Relaxed point defects in ZnSiAl6In8P16 (P-4)

Each is one defect in a periodic cell, named by the atoms that it adds and removes. Nearby atoms may have rearranged, and its site needn't be the most stable one. Unless it was free, the lattice is the bulk crystal's, which may come from another functional.

One P vacancy (Al12In16P31Si2Zn2, charge +3), relaxed in r2SCAN+rVV10:
63
Lattice="-8.0158 -8.0158 0 8.0158 -8.0158 0 0 -8.0158 11.236" pbc="T T T"
Si -4.021 -12.023 0.035
In 0.015 -4.01 0.005
In -3.985 -7.965 0.127
In 4.028 -8.049 0.126
P 2.174 -12.114 1.315
P -2.165 -11.936 1.354
P -1.847 -8.116 1.377
P 6.173 -8.142 1.382
P -6.14 -7.907 1.378
P 1.876 -7.879 1.376
P 2.179 -4.097 1.387
P -2.182 -3.923 1.367
Al 2.038 -14.033 2.717
Al -2.063 -9.977 2.747
In 2.016 -9.983 2.722
In -2.052 -14.095 2.772
In -5.998 -9.957 2.81
Al 5.978 -9.992 2.769
In -2.007 -6.069 2.794
Al 2.044 -6.047 2.798
P -0.113 -10.083 4.13
P -0.129 -18.162 4.173
P 3.854 -14.158 4.22
P -4.113 -14.142 4.237
P 0.14 -13.969 4.153
P -3.892 -9.908 4.215
P 4.08 -9.885 4.202
P 0.123 -5.903 4.188
Al -0.433 -12.054 5.257
In 4.392 -12.042 5.357
In -0.031 -16.066 5.633
Al -3.995 -16.026 5.642
Al -7.975 -12.024 5.586
In -4.017 -12.018 5.591
Al -4 -8.034 5.63
In -0.036 -7.999 5.641
P 2.121 -16.193 7.032
P -1.89 -12.106 7.021
P -6.095 -11.929 6.993
P 2.118 -8.141 7.039
P -2.134 -15.919 7.059
P 6.179 -12.109 7.051
P -2.146 -7.886 7.057
Al 1.984 -18.116 8.45
In -6.056 -13.983 8.45
Al -2.001 -13.998 8.412
Al 6.054 -13.999 8.439
In -1.988 -9.998 8.431
In -1.917 -18.015 8.458
In 1.985 -14.384 8.741
Al 2.019 -9.665 8.77
P -0.116 -22.168 9.832
P 0.146 -17.908 9.848
P -0.172 -14.094 9.847
P -4.042 -18.193 9.914
P 3.919 -18.196 9.873
P -3.901 -13.864 9.863
P 4.15 -13.855 9.901
P 0.068 -9.944 9.859
In -0.007 -20.041 11.138
Zn -8.004 -16.019 11.215
Zn 0.013 -16.019 11.211
Si -3.996 -12.024 11.212

One P vacancy (Al12In16P31Si2Zn2, charge -3), loosely relaxed in r2SCAN+rVV10:
63
Lattice="-8.0158 -8.0158 0 8.0158 -8.0158 0 0 -8.0158 11.236" pbc="T T T"
Zn -0.013 -8.059 -0.001
In 4.003 -8.046 0.049
In -4.001 -8.039 0.092
P 2.093 -12.15 1.307
P -2.196 -3.924 1.346
P -2.177 -11.932 1.355
P -1.877 -8.144 1.417
P 6.159 -8.126 1.362
P -6.141 -7.895 1.4
P 1.885 -7.889 1.39
P 2.217 -4.047 1.403
In -2.02 -14.085 2.8
Al 2.027 -14.039 2.782
Al -2.03 -9.994 2.843
In 1.983 -9.98 2.791
Al 5.988 -9.983 2.755
In -2 -6.046 2.824
Al 2.052 -6.019 2.794
In -5.887 -9.905 2.918
P -0.107 -18.148 4.176
P 3.885 -14.091 4.2
P 0.115 -13.92 4.204
P -0.108 -10.123 4.207
P 4.123 -9.877 4.191
P 0.153 -5.927 4.173
P -4.099 -14.077 4.255
P -3.789 -9.732 4.41
Al -4.018 -16.01 5.636
Al -0.018 -12.011 5.618
In 4.037 -11.993 5.587
Al -0.009 -4.039 5.564
In 0.036 -16.045 5.679
In -3.938 -11.946 5.674
In -0.377 -7.999 5.871
Al 4.304 -15.693 5.952
P 6.123 -12.278 6.978
P -6.118 -11.932 6.99
P 1.919 -11.947 6.996
P 2.113 -8.164 7.006
P 2.191 -16.132 7.074
P -2.134 -15.913 7.072
P -1.856 -11.98 7.105
Al 5.778 -14.562 7.978
In -1.944 -18.149 8.391
Al 2.018 -18.08 8.444
In -6.126 -14.069 8.413
Al -2 -13.93 8.442
Al 1.999 -10.064 8.421
In -1.906 -9.514 8.372
In 1.958 -14.022 8.492
P -0.325 -22.284 9.619
P 0.125 -17.952 9.812
P 4.137 -13.903 9.848
P 0.172 -9.947 9.842
P -4.079 -18.225 9.866
P 3.95 -18.24 9.872
P -0.154 -14.163 9.862
P -3.956 -13.889 9.875
In -0.081 -20.164 11.011
Si 3.955 -20.057 11.225
Si 4.007 -12.057 11.22
In 0.013 -12.025 11.172
Zn 0.031 -8.019 11.159

One P vacancy (Al12In16P31Si2Zn2, charge +1), relaxed in r2SCAN+rVV10:
63
Lattice="-8.0158 -8.0158 0 8.0158 -8.0158 0 0 -8.0158 11.236" pbc="T T T"
In 3.987 -8.021 0.078
In -4.296 -8.099 0.389
P 2.167 -12.139 1.342
P -2.178 -11.923 1.358
P -1.952 -8.146 1.384
P 6.135 -8.129 1.406
P 1.854 -7.876 1.385
P 2.183 -4.056 1.361
P -2.165 -3.931 1.359
In -5.894 -9.722 2.574
In -2.028 -14.052 2.785
Al -2.034 -9.982 2.802
In 2.025 -9.954 2.809
Al 6 -10.01 2.776
In -1.973 -6.079 2.787
Al 2.059 -6.016 2.797
Al 2.112 -13.925 2.899
P -0.013 -18.095 4.06
P -4.098 -14.135 4.229
P 0.131 -13.967 4.159
P -0.112 -10.149 4.187
P -3.912 -9.894 4.205
P 4.139 -9.92 4.21
P 0.143 -5.899 4.186
P 3.963 -14.144 4.258
Al -7.962 -11.977 5.534
In 0.013 -16.071 5.648
Al -3.994 -16.042 5.622
In -4.016 -12.011 5.596
Al 0.014 -12.049 5.591
In 4.028 -12 5.637
In 0.011 -8.021 5.636
Al -3.996 -8.042 5.654
P -1.907 -12.177 6.999
P 6.162 -12.067 6.98
P -6.108 -11.923 6.998
P 1.907 -11.945 6.998
P 2.143 -16.153 7.079
P -2.126 -15.935 7.062
P 2.148 -8.136 7.053
P -2.115 -7.911 7.073
Al 1.987 -18.089 8.446
In -6.02 -14.012 8.43
Al 6.045 -13.958 8.402
In -1.951 -10.077 8.43
Al 2.016 -10.069 8.419
In -1.966 -18.032 8.499
Al -2.02 -14.033 8.481
In 1.954 -14.018 8.462
P -0.103 -22.124 9.806
P -0.134 -14.157 9.84
P 0.159 -9.96 9.819
P -4.126 -18.166 9.931
P 3.923 -18.224 9.881
P 0.143 -17.917 9.855
P 4.122 -13.866 9.863
P -3.963 -13.976 9.991
Zn 7.675 -16.068 10.962
In -0.028 -20.028 11.168
Zn -0.052 -16.033 11.232
Si -3.999 -12.058 11.231
In 0.005 -12.06 11.179
Si 4 -12.029 11.221

One P vacancy (Al12In16P31Si2Zn2, charge -1), relaxed in r2SCAN+rVV10:
63
Lattice="-8.0158 -8.0158 0 8.0158 -8.0158 0 0 -8.0158 11.236" pbc="T T T"
Si -4.046 -11.957 0.034
In 4.009 -7.981 0.119
In -4.293 -7.722 0.374
P -1.922 -8.148 1.341
P 2.198 -12.242 1.358
P -2.168 -11.928 1.361
P 1.869 -7.871 1.408
P -2.173 -3.934 1.357
P 6.15 -8.151 1.458
P 2.178 -3.948 1.452
Al 2.182 -14.506 2.529
In -1.972 -14.05 2.83
Al -2.079 -9.969 2.775
In 2.01 -10.02 2.755
Al 5.967 -10.049 2.826
In -6.153 -9.461 2.771
In -1.983 -6.114 2.793
Al 2.056 -5.976 2.795
P 0.261 -13.998 4.061
P -0.127 -10.158 4.143
P -0.17 -18.218 4.236
P 3.902 -14.216 4.172
P -4.09 -14.146 4.228
P -3.95 -9.917 4.193
P 4.084 -9.941 4.222
P 0.137 -5.918 4.21
Al 0.068 -12.079 5.5
In -0.01 -16.059 5.609
In 4.003 -12.09 5.571
Al 7.989 -12.054 5.64
In -4.007 -12.007 5.588
Al -3.981 -8.059 5.626
In 0.014 -8.056 5.629
Al 4.016 -8.034 5.629
P -1.837 -12.136 6.917
P 6.084 -12.123 7.038
P -6.111 -11.93 7.002
P 1.915 -11.936 6.989
P 2.141 -16.147 7.056
P -2.125 -15.914 7.067
P 2.145 -8.138 7.068
P -2.116 -7.911 7.085
Al 1.989 -18.075 8.433
In -5.995 -14.004 8.449
Al -1.944 -13.952 8.407
In -1.936 -10.082 8.423
Al 2.045 -10.071 8.448
In -2.01 -18.029 8.519
In 1.978 -14.016 8.454
Al 6.028 -13.983 8.468
P -0.086 -22.146 9.836
P 0.139 -17.928 9.839
P -0.107 -14.143 9.837
P -3.845 -13.796 9.823
P 0.164 -9.967 9.83
P 3.93 -18.153 9.879
P 4.106 -13.821 9.92
P -4.14 -18.061 10.008
Zn 7.72 -16.089 11.031
In 0.022 -20.029 11.194
Zn -0.015 -16.039 11.23
In 0.04 -12.06 11.225
Si -4.005 -12.009 11.197

One P vacancy (Al12In16P31Si2Zn2, charge +2, atomic moments summing to 0.4 μB), relaxed in r2SCAN+rVV10:
63
Lattice="-8.0158 -8.0158 0 8.0158 -8.0158 0 0 -8.0158 11.236" pbc="T T T"
Si -4 -12.025 0.024
In -3.985 -7.97 0.129
In 4.001 -8.029 0.097
P 2.185 -12.118 1.327
P -2.147 -11.937 1.35
P 6.141 -8.179 1.394
P -1.832 -8.076 1.378
P -6.136 -7.912 1.387
P 1.878 -7.886 1.392
P 2.181 -4.103 1.37
P -2.17 -3.931 1.356
Al 2.05 -14.046 2.74
Al -2.045 -9.968 2.732
In -2.048 -14.103 2.761
In -5.996 -9.973 2.805
In 2.046 -9.979 2.753
Al 5.949 -10.035 2.808
In -2.026 -6.037 2.838
Al 2.047 -6.041 2.796
P 0.132 -13.973 4.148
P -0.108 -10.087 4.133
P -0.127 -18.161 4.171
P -4.108 -14.151 4.232
P 3.857 -14.147 4.242
P -3.881 -9.924 4.199
P 0.128 -5.902 4.195
P 4.07 -9.969 4.274
Al -0.387 -12.056 5.291
In -0.017 -16.071 5.642
In -4.035 -12.025 5.59
Al -4.012 -8.046 5.611
In -0.033 -8.002 5.648
Al 4.019 -8.036 5.627
Al -0.009 -4.007 5.588
In 4.014 -12.084 5.674
P 2.133 -16.15 7.035
P -1.904 -12.112 7.013
P 6.129 -12.125 7.04
P -6.123 -11.907 6.998
P 2.127 -8.144 7.04
P -2.134 -15.926 7.061
P -2.151 -7.886 7.058
Al -1.97 -14 8.422
In 2.056 -14.026 8.436
In -1.97 -10.004 8.434
Al 1.988 -18.073 8.456
In -1.909 -18.043 8.453
In -6.043 -13.988 8.452
Al 6.066 -13.989 8.456
Al 2.044 -9.806 8.667
P -0.1 -22.181 9.844
P -0.068 -14.096 9.764
P 0.101 -9.943 9.846
P -4.032 -18.186 9.922
P 3.925 -18.195 9.872
P 0.147 -17.903 9.855
P -3.885 -13.867 9.866
P 4.151 -13.852 9.897
In 0.013 -20.044 11.136
Zn 0.042 -15.988 11.187
Si -3.994 -12.026 11.215
In 0.011 -12.05 11.198
Zn 0.009 -8.021 11.232

One P vacancy (Al12In16P31Si2Zn2, charge -2, atomic moments summing to 0.5 μB), relaxed in r2SCAN+rVV10:
63
Lattice="-8.0158 -8.0158 0 8.0158 -8.0158 0 0 -8.0158 11.236" pbc="T T T"
Zn -0.015 -8.052 0.005
Si 3.997 -4.028 0.016
In -4.002 -8.023 0.098
In 4.007 -8.044 0.052
P 2.126 -12.138 1.289
P -2.181 -11.931 1.37
P -1.88 -8.144 1.42
P 6.155 -8.122 1.362
P -6.153 -7.892 1.376
P 1.882 -7.886 1.382
P 2.188 -4.055 1.424
P -2.193 -3.927 1.356
In -2.024 -14.087 2.803
Al 2.063 -14.052 2.775
In 1.994 -9.98 2.764
Al 5.991 -9.983 2.752
In -2.003 -6.059 2.842
Al 2.027 -6.043 2.82
Al -2.037 -9.986 2.853
In -5.887 -9.887 2.914
P -0.102 -18.169 4.167
P -4.108 -14.084 4.249
P 3.903 -14.11 4.25
P 0.135 -13.948 4.172
P -0.091 -10.169 4.177
P 4.12 -9.866 4.176
P 0.126 -5.993 4.245
P -3.79 -9.718 4.431
Al -4.01 -16.011 5.629
Al 0.007 -12.056 5.583
In -3.959 -11.953 5.649
In 4.012 -11.966 5.571
Al 0.003 -4.047 5.568
In 0.038 -16.059 5.652
In -0.273 -8.145 5.907
Al 4.274 -15.704 6.043
P 6.112 -12.168 6.957
P -1.852 -12.094 7.031
P -6.116 -11.923 6.993
P 1.911 -11.939 6.998
P 2.151 -8.164 7.041
P 2.16 -16.126 7.097
P -2.12 -15.925 7.058
Al 5.711 -14.282 8.052
In -1.817 -9.715 8.185
In -1.941 -18.105 8.427
Al 2.02 -18.078 8.45
In -6.13 -14.051 8.414
Al -2.003 -13.97 8.442
Al 2.011 -10.069 8.44
In 1.911 -14.007 8.493
P -0.346 -22.256 9.604
P 4.004 -18.199 9.811
P 0.139 -17.953 9.832
P 0.151 -9.923 9.821
P -4.081 -18.219 9.889
P -0.174 -14.152 9.88
P -3.956 -13.881 9.862
P 4.077 -13.877 9.873
In -0.083 -20.154 11.037
Zn -0.004 -7.994 11.144
Si -4.023 -12.016 11.19
In -0.001 -12.006 11.178

One Zn vacancy (Al12In16P32Si2Zn, charge -2), loosely relaxed in r2SCAN+rVV10:
63
Lattice="-8.0158 -8.0158 0 8.0158 -8.0158 0 0 -8.0158 11.236" pbc="T T T"
Si -4.006 -12.021 0.001
In -4.123 -8.004 0.178
In 4.122 -8.032 0.184
P -6.393 -7.888 1.249
P 2.17 -12.124 1.34
P 6.379 -8.139 1.277
P -2.161 -3.902 1.342
P -2.164 -11.94 1.36
P -1.897 -8.133 1.382
P 1.895 -7.897 1.383
P 2.173 -4.087 1.357
In -2.003 -14.158 2.747
Al 2.031 -14.132 2.718
In -6.013 -9.875 2.739
Al 5.976 -9.916 2.73
Al -2.051 -9.996 2.781
In 2.024 -9.982 2.787
In -2.019 -6.046 2.782
Al 2.047 -6.03 2.779
P -0.126 -18.151 4.168
P -4.101 -14.132 4.218
P 3.89 -14.138 4.209
P 0.131 -13.916 4.171
P -0.121 -10.137 4.178
P -3.917 -9.911 4.22
P 4.126 -9.914 4.218
P 0.124 -5.898 4.179
In 0.003 -16.034 5.623
In -4.005 -12.023 5.622
Al 0 -12.039 5.591
In 4.011 -12.03 5.614
Al -3.99 -8.011 5.631
In 0.003 -8.017 5.646
Al 3.991 -8.017 5.629
Al -0.001 -3.996 5.592
P -1.889 -12.107 7.013
P 6.125 -12.126 7.009
P -6.122 -11.938 7.01
P 1.896 -11.925 7.002
P 2.141 -16.143 7.06
P -2.135 -15.915 7.059
P 2.134 -8.134 7.077
P -2.125 -7.892 7.078
Al 1.994 -18.079 8.441
Al -1.993 -13.98 8.445
In -1.967 -18.051 8.466
In -6.148 -14.019 8.513
In 1.975 -14.008 8.47
Al 6.109 -13.976 8.496
Al 1.913 -10.074 8.484
In -1.859 -10.023 8.512
P 0.136 -17.924 9.84
P -0.129 -14.134 9.842
P -4.116 -18.189 9.891
P 3.929 -18.188 9.88
P -3.922 -13.873 9.884
P 4.123 -13.875 9.902
P -0.142 -22.341 9.97
P 0.161 -9.724 9.96
In -0.011 -20.115 11.086
In 0.02 -11.943 11.086
Zn -0.001 -16.029 11.23
Si -4.006 -12.021 11.222

One Zn vacancy (Al12In16P32Si2Zn, charge -1, atomic moments summing to 0.5 μB), relaxed in r2SCAN+rVV10:
63
Lattice="-8.0158 -8.0158 0 8.0158 -8.0158 0 0 -8.0158 11.236" pbc="T T T"
Zn -0.002 -8.013 0
In -4.095 -8.003 0.196
In 4.097 -8.029 0.202
P 6.338 -8.14 1.286
P -6.347 -7.896 1.263
P 2.179 -12.137 1.359
P -2.164 -11.96 1.361
P -1.881 -8.132 1.389
P 1.88 -7.898 1.389
P 2.179 -4.069 1.363
P -2.17 -3.89 1.364
Al 2.043 -14.143 2.735
In -2.01 -14.166 2.766
Al -2.044 -10.001 2.775
In 2.027 -9.976 2.796
In -6.003 -9.872 2.761
Al 5.967 -9.905 2.75
In -2.023 -6.053 2.794
Al 2.045 -6.028 2.775
P -0.127 -18.152 4.171
P -4.107 -14.124 4.217
P 3.89 -14.13 4.22
P 0.135 -13.911 4.169
P -0.122 -10.146 4.175
P -3.906 -9.916 4.217
P 4.125 -9.924 4.23
P 0.125 -5.887 4.175
Al -4.004 -16.028 5.614
In 0.002 -16.031 5.621
Al 4.002 -16.033 5.616
In -4.007 -12.021 5.617
Al 0.002 -12.036 5.595
In 4.008 -12.029 5.629
In 0.002 -8.016 5.624
Al -0.001 -3.997 5.595
P -1.892 -12.116 7.01
P 6.128 -12.128 7.018
P -6.119 -11.92 7.007
P 1.891 -11.92 7.018
P 2.148 -8.125 7.046
P -2.142 -7.896 7.043
P 2.134 -16.145 7.07
P -2.13 -15.913 7.067
In -1.969 -18.054 8.467
Al 1.989 -18.079 8.456
In -6.073 -14.015 8.461
Al -1.99 -13.977 8.453
In 1.978 -14.005 8.472
Al 6.059 -14.003 8.458
In -1.946 -10.018 8.46
Al 1.968 -10.038 8.452
P -0.114 -22.329 9.862
P -4.112 -18.18 9.901
P 3.916 -18.184 9.9
P 0.125 -17.952 9.853
P -0.121 -14.108 9.851
P -3.912 -13.878 9.897
P 4.123 -13.883 9.906
P 0.122 -9.75 9.857
In 0.002 -20.144 11.146
Si -4.005 -12.025 11.226
Si 4.011 -12.023 11.23
In 0.006 -11.927 11.158

One Al vacancy (Al11In16P32Si2Zn2, charge -3), relaxed in r2SCAN+rVV10:
63
Lattice="-8.0158 -8.0158 0 8.0158 -8.0158 0 0 -8.0158 11.236" pbc="T T T"
Si -3.983 -12.032 -0.001
Si 3.948 -11.956 0.003
Zn -7.901 -8.048 0.063
In 4.023 -8.011 0.125
In -4.13 -8.006 0.192
P 2.191 -4.107 1.349
P 2.237 -12.223 1.393
P -2.136 -11.951 1.355
P -1.9 -8.116 1.391
P 6.164 -8.117 1.411
P 1.863 -7.906 1.399
P -2.19 -3.919 1.355
P -6.159 -7.717 1.545
In 2.047 -10.064 2.722
In -6.005 -9.878 2.715
Al -2.049 -9.991 2.773
Al 5.967 -9.992 2.788
Al 2.038 -6.041 2.78
In -1.924 -14.073 2.899
In -2.168 -6.074 2.882
P 3.67 -14.153 4.107
P 0.268 -13.9 4.106
P 0.102 -5.891 4.147
P -0.114 -18.141 4.178
P -4.126 -14.14 4.225
P -0.107 -10.168 4.155
P -3.911 -9.906 4.221
P 4.108 -9.949 4.241
In -0.007 -15.932 5.564
Al 4.017 -15.938 5.56
In 4.004 -12.156 5.555
Al -0.034 -12.113 5.551
In -4.011 -12.015 5.607
In 0.006 -8.028 5.583
Al 4.002 -8.035 5.622
Al -0.006 -4.005 5.577
P 2.138 -16.142 7.029
P -1.906 -12.113 7.013
P 6.119 -12.117 6.997
P -6.128 -11.917 7.002
P 1.884 -11.92 6.974
P -2.117 -7.889 7.032
P -2.138 -15.925 7.062
P 2.126 -8.132 7.061
Al 1.984 -18.047 8.427
Al -2.014 -13.985 8.442
In 1.957 -14.003 8.425
Al 6.065 -13.983 8.433
Al 1.986 -10.087 8.434
In -1.94 -10.011 8.43
In -1.962 -18.057 8.458
In -6.051 -14.003 8.474
P 3.935 -18.15 9.842
P 0.13 -17.919 9.833
P -0.134 -14.146 9.826
P 0.137 -9.907 9.836
P -0.123 -22.178 9.862
P -4.105 -18.203 9.891
P 4.119 -13.873 9.875
P -3.907 -13.841 9.91
In 0.116 -20.047 11.201
Zn -0.019 -16.03 11.233
In -0.01 -12.026 11.174

One Al vacancy (Al11In16P32Si2Zn2, charge -2, atomic moments summing to 0.5 μB), loosely relaxed in r2SCAN+rVV10:
63
Lattice="-8.0158 -8.0158 0 8.0158 -8.0158 0 0 -8.0158 11.236" pbc="T T T"
Zn -0.041 -15.984 0.015
Si -3.984 -12.015 0.016
Si 3.952 -11.961 -0.001
In -4.009 -7.962 0.144
In 4.004 -7.998 0.109
P 2.229 -12.261 1.377
P -2.137 -11.944 1.362
P -1.863 -8.108 1.419
P 6.118 -8.109 1.433
P -6.166 -7.875 1.4
P 1.865 -7.913 1.402
P 2.182 -4.087 1.368
P -2.195 -3.924 1.361
In 2.045 -10.088 2.717
Al -2.038 -9.997 2.778
Al 5.961 -10.003 2.789
In -5.987 -9.927 2.833
Al 2.037 -6.045 2.79
In -1.941 -14.059 2.908
In -2.15 -6.065 2.9
P 3.674 -14.19 4.09
P 0.275 -13.936 4.071
P -0.129 -18.14 4.197
P -4.128 -14.137 4.235
P -0.098 -10.176 4.154
P 4.102 -9.956 4.233
P -3.88 -9.909 4.25
P 0.108 -5.894 4.16
In 3.978 -12.162 5.53
Al -0.005 -12.127 5.527
In -0.009 -15.933 5.579
Al 4.023 -15.943 5.58
In -4 -12.025 5.631
In 0.005 -8.036 5.585
Al 4.002 -8.04 5.618
Al -0.011 -4.013 5.589
P 2.139 -16.141 7.034
P -1.872 -12.109 7.008
P 6.092 -12.117 6.979
P -6.127 -11.911 7.004
P 1.885 -11.915 6.979
P -2.113 -7.893 7.043
P -2.14 -15.92 7.061
P 2.126 -8.135 7.056
In -1.959 -18.056 8.446
Al 1.985 -18.045 8.43
Al -1.994 -13.979 8.434
In 1.954 -14.001 8.423
Al 6.037 -13.971 8.421
Al 1.994 -10.07 8.439
In -1.928 -10.01 8.446
In -6.053 -14.005 8.456
P -0.138 -22.131 9.831
P 3.937 -18.149 9.846
P 0.128 -17.911 9.832
P -0.128 -14.133 9.834
P -4.101 -18.179 9.906
P -3.903 -13.826 9.884
P 4.106 -13.848 9.878
P 0.158 -9.887 9.87
In 0.105 -20.027 11.204
Zn -0.008 -16.024 11.228
In -0.016 -12.022 11.191

One Si vacancy (Al12In16P32SiZn2, charge -4), relaxed in r2SCAN+rVV10:
63
Lattice="-8.0158 -8.0158 0 8.0158 -8.0158 0 0 -8.0158 11.236" pbc="T T T"
In 0.133 -12.037 0.024
In 3.996 -8.11 0.005
Zn 0.001 -8.016 0.001
In -3.987 -7.927 0.004
In -0.13 -3.997 0.018
Si 4.008 -4.01 0.002
P 2.26 -12.14 1.341
P -2.166 -11.918 1.34
P 2.169 -4.109 1.334
P -2.269 -3.891 1.319
P 6.127 -8.153 1.391
P -1.888 -8.107 1.414
P -6.122 -7.878 1.387
P 1.893 -7.925 1.411
Al 1.98 -13.962 2.75
In 1.997 -10.094 2.747
Al 6.026 -10.089 2.743
In -1.999 -5.931 2.737
In -2.029 -14.082 2.767
In -5.983 -9.964 2.767
Al -2.051 -9.978 2.779
Al 2.05 -6.051 2.774
P -0.084 -18.152 4.191
P -4.113 -14.135 4.237
P 3.888 -14.13 4.187
P 0.083 -13.919 4.2
P -0.145 -10.133 4.197
P -3.901 -9.917 4.241
P 4.129 -9.919 4.192
P 0.144 -5.902 4.189
In 0.005 -16.04 5.612
Al 4.011 -15.993 5.616
Al -7.972 -12.028 5.607
Al -0.042 -12.026 5.61
In 4.011 -12.027 5.59
Al 4.004 -8.056 5.618
In 0.002 -8.015 5.625
In -4.006 -12.027 5.667
P 2.121 -16.101 7.028
P -2.112 -15.972 7.022
P 6.134 -12.119 6.996
P 1.89 -11.931 6.995
P 2.123 -8.152 7.045
P -2.119 -7.876 7.041
P -1.894 -12.138 7.054
P -6.117 -11.909 7.053
Al 6.062 -13.977 8.447
Al 1.957 -10.071 8.446
In -1.942 -18.065 8.488
Al 2.073 -17.999 8.472
Al -2.063 -14.071 8.462
In -5.921 -14.034 8.519
In 1.951 -14.001 8.486
In -2.081 -10.008 8.515
P -0.089 -22.139 9.826
P 0.157 -17.935 9.848
P -0.147 -14.132 9.843
P 0.1 -9.922 9.827
P -4.121 -18.211 9.891
P 3.878 -18.226 9.903
P 4.127 -13.858 9.892
P -3.856 -13.845 9.899
Zn 0.001 -8.012 11.219

One Si vacancy (Al12In16P32SiZn2, charge -3, atomic moments summing to 0.5 μB), relaxed in r2SCAN+rVV10:
63
Lattice="-8.0158 -8.0158 0 8.0158 -8.0158 0 0 -8.0158 11.236" pbc="T T T"
Si -4.007 -12.024 0.024
In 0.126 -12.038 0.045
In -0.123 -3.996 0.038
In 4.004 -8.137 0.062
In -3.996 -7.898 0.06
P 2.269 -12.138 1.334
P 2.167 -4.106 1.347
P -2.278 -3.895 1.311
P -2.163 -11.923 1.353
P 6.142 -8.163 1.397
P -1.88 -8.097 1.412
P -6.136 -7.867 1.396
P 1.886 -7.936 1.41
Al 6.02 -10.096 2.749
In -2.003 -5.93 2.746
In -2.024 -14.087 2.774
Al 1.987 -13.954 2.757
In 1.998 -10.097 2.755
In -5.989 -9.96 2.773
Al -2.052 -9.974 2.778
Al 2.05 -6.055 2.773
P -0.092 -18.147 4.193
P -4.112 -14.142 4.233
P 3.889 -14.133 4.195
P 0.092 -13.927 4.204
P -0.141 -10.127 4.194
P -3.902 -9.911 4.236
P 4.127 -9.92 4.197
P 0.14 -5.906 4.183
In 0.002 -16.041 5.63
Al 4.008 -16 5.621
In -4.005 -12.027 5.641
Al -0.018 -12.023 5.594
In 4.009 -12.028 5.591
Al 4.007 -8.052 5.62
In 0.003 -8.012 5.625
Al 0.02 -4.015 5.592
P -2.122 -15.968 7.046
P -1.881 -12.131 7.017
P 6.126 -12.125 7
P -6.127 -11.919 7.014
P 1.897 -11.926 7.003
P -2.12 -7.873 7.047
P 2.13 -16.111 7.052
P 2.129 -8.147 7.055
Al 2.012 -18.043 8.442
Al -2.006 -14.029 8.435
In -1.942 -18.073 8.493
In -6.003 -14.017 8.482
In 1.952 -13.997 8.49
Al 6.047 -13.978 8.458
Al 1.972 -10.068 8.456
In -1.998 -10.023 8.471
P -0.112 -22.135 9.845
P 3.904 -18.214 9.805
P -3.882 -13.847 9.811
P 0.121 -9.928 9.843
P -4.109 -18.194 9.907
P 0.149 -17.943 9.861
P -0.139 -14.121 9.853
P 4.116 -13.872 9.908
Zn 0.001 -16.028 11.23
Zn 0.001 -8.014 11.215

One In vacancy (Al12In15P32Si2Zn2, charge -3), loosely relaxed in r2SCAN+rVV10:
63
Lattice="-8.0158 -8.0158 0 8.0158 -8.0158 0 0 -8.0158 11.236" pbc="T T T"
Si 4.01 -12.023 0.01
In -4.004 -8.05 0.101
In 4.003 -7.991 0.101
P -2.163 -11.929 1.348
P 2.171 -4.101 1.347
P 2.189 -12.124 1.377
P -1.872 -8.1 1.418
P 6.143 -8.143 1.403
P -6.142 -7.884 1.403
P 1.872 -7.933 1.417
P -2.178 -3.909 1.376
In -2.006 -14.074 2.812
In -6.003 -9.969 2.812
Al -2.024 -9.988 2.784
Al 2.028 -6.044 2.783
Al 2.141 -14.076 2.875
In 2.162 -9.98 2.915
Al 5.882 -9.97 2.866
In -2.152 -6.052 2.911
P -0.126 -18.16 4.186
P -4.121 -14.135 4.226
P 0.134 -13.906 4.191
P -0.098 -10.153 4.174
P -3.889 -9.913 4.226
P 0.108 -5.888 4.172
P 3.874 -13.937 4.421
P 4.16 -10.106 4.417
In -0.001 -16.033 5.644
Al 3.994 -15.956 5.57
In -4.007 -12.024 5.629
Al 4.021 -8.092 5.571
In -0.002 -8.019 5.62
Al 0.11 -12.014 5.663
Al 7.9 -12.04 5.653
P 5.864 -12.15 6.796
P 2.144 -11.901 6.809
P -1.873 -12.13 7.001
P -6.144 -11.919 6.992
P 2.147 -16.133 7.069
P -2.145 -15.931 7.072
P 2.141 -8.127 7.053
P -2.142 -7.903 7.056
In -1.97 -18.194 8.331
In 1.969 -13.875 8.338
Al 6.037 -13.888 8.339
Al 1.972 -10.156 8.341
Al 1.966 -18.069 8.437
In -6.061 -14.011 8.442
Al -1.972 -13.996 8.442
In -1.951 -10.033 8.445
P -0.151 -22.155 9.815
P 0.088 -17.92 9.814
P -0.09 -14.145 9.815
P 0.154 -9.903 9.819
P -4.112 -18.206 9.859
P 3.904 -18.193 9.882
P -3.905 -13.872 9.889
P 4.111 -13.863 9.863
In 0.034 -20.039 11.154
Zn -0.001 -16.03 11.225
In -0.025 -12.024 11.151
Si 4.009 -12.026 11.21
Zn 0 -8.011 11.218
